Relaxed surfaces of Ti2CdN (P-3m1)

Miller indices refer to the conventional cell with roughly a = 3.0 Å, c = 14.4 Å. A slab's termination, or an adsorbate's site, needn't be the most stable one. Unless it was free, the lattice is the bulk crystal's, which may come from another functional.

A (0001) slab (2 Cd, 2 N and 4 Ti atoms), relaxed in RPBE:
8
Lattice="3.0871 0 0 -1.5436 2.6735 0 0 0 26.5604" pbc="T T F"
Cd 1.544 0.891 7.302
Ti 0 1.782 9.776
N 0 0 10.88
Ti 1.544 0.891 12.029
Ti 0 1.782 14.532
N 0 0 15.68
Ti 1.544 0.891 16.785
Cd 0 1.782 19.258

A (0001) slab with CO added as an adsorbate (1 C, 8 Cd, 8 N, 1 O and 16 Ti atoms), relaxed in RPBE with the first 16 atoms held:
34
Lattice="6.1743 0 0 -3.0871 5.3471 0 0 0 26.5604" pbc="T T F"
Cd 1.544 0.891 6.052
Cd 4.631 0.891 6.052
Cd 0 3.565 6.052
Cd 3.087 3.565 6.052
Ti 0 1.782 8.526
Ti 3.087 1.782 8.526
Ti -1.544 4.456 8.526
Ti 1.544 4.456 8.526
N 0 0 9.63
N 3.087 0 9.63
N -1.544 2.674 9.63
N 1.544 2.674 9.63
Ti 1.544 0.891 10.779
Ti 4.631 0.891 10.779
Ti 0 3.565 10.779
Ti 3.087 3.565 10.779
Ti 0 1.782 13.29
Ti 3.087 1.781 13.274
Ti -1.542 4.457 13.274
Ti 1.542 4.457 13.274
N 3.087 0 14.425
N 1.547 2.675 14.432
N 4.627 2.675 14.432
N 3.087 5.343 14.432
Ti 1.549 0.888 15.537
Ti 4.625 0.888 15.537
Ti 0 3.571 15.537
Ti 3.087 3.565 15.53
Cd 0 1.782 17.994
Cd 3.087 1.781 17.967
Cd -1.542 4.457 17.967
Cd 1.542 4.457 17.967
C 0 1.782 20.358
O 0 1.782 21.507

A (0001) slab with CO added as an adsorbate (1 C, 8 Cd, 8 N, 1 O and 16 Ti atoms), relaxed in RPBE with the first 16 atoms held:
34
Lattice="6.1743 0 0 -3.0871 5.3471 0 0 0 26.5604" pbc="T T F"
Cd 1.544 0.891 6.052
Cd 4.631 0.891 6.052
Cd 0 3.565 6.052
Cd 3.087 3.565 6.052
Ti 0 1.782 8.526
Ti 3.087 1.782 8.526
Ti -1.544 4.456 8.526
Ti 1.544 4.456 8.526
N 0 0 9.63
N 3.087 0 9.63
N -1.544 2.674 9.63
N 1.544 2.674 9.63
Ti 1.544 0.891 10.779
Ti 4.631 0.891 10.779
Ti 0 3.565 10.779
Ti 3.087 3.565 10.779
Ti 0.011 1.793 13.277
Ti 3.107 1.794 13.271
Ti -1.529 4.46 13.277
Ti 1.555 4.462 13.276
N 0.014 0.008 14.424
N 3.106 0.007 14.427
N -1.533 2.679 14.431
N 1.559 2.686 14.427
Ti 1.561 0.901 15.509
Ti 4.651 0.89 15.539
Ti 0.012 3.572 15.54
Ti 3.096 3.583 15.539
Cd 3.128 1.806 17.936
Cd -0.034 1.812 18.002
Cd -1.535 4.412 18.002
Cd 1.523 4.444 17.985
C 0.655 0.378 19.977
O 0.633 0.365 21.138

A (0001) slab with CO added as an adsorbate (1 C, 8 Cd, 8 N, 1 O and 16 Ti atoms), relaxed in RPBE with the first 16 atoms held:
34
Lattice="6.1743 0 0 -3.0871 5.3471 0 0 0 26.5604" pbc="T T F"
Cd 1.544 0.891 6.052
Cd 4.631 0.891 6.052
Cd 0 3.565 6.052
Cd 3.087 3.565 6.052
Ti 0 1.782 8.526
Ti 3.087 1.782 8.526
Ti -1.544 4.456 8.526
Ti 1.544 4.456 8.526
N 0 0 9.63
N 3.087 0 9.63
N -1.544 2.674 9.63
N 1.544 2.674 9.63
Ti 1.544 0.891 10.779
Ti 4.631 0.891 10.779
Ti 0 3.565 10.779
Ti 3.087 3.565 10.779
Ti 0 1.787 13.278
Ti 3.087 1.782 13.27
Ti -1.54 4.454 13.278
Ti 1.54 4.454 13.278
N 0 0 14.418
N 3.087 0.001 14.431
N 1.545 2.673 14.431
N 4.63 2.673 14.431
Ti 1.538 0.888 15.524
Ti 4.637 0.888 15.524
Ti 0 3.565 15.546
Ti 3.087 3.572 15.524
Cd 3.087 1.782 17.918
Cd 0 1.809 17.998
Cd -1.52 4.443 17.998
Cd 1.52 4.443 17.998
C 0 0 19.884
O 0 0 21.05
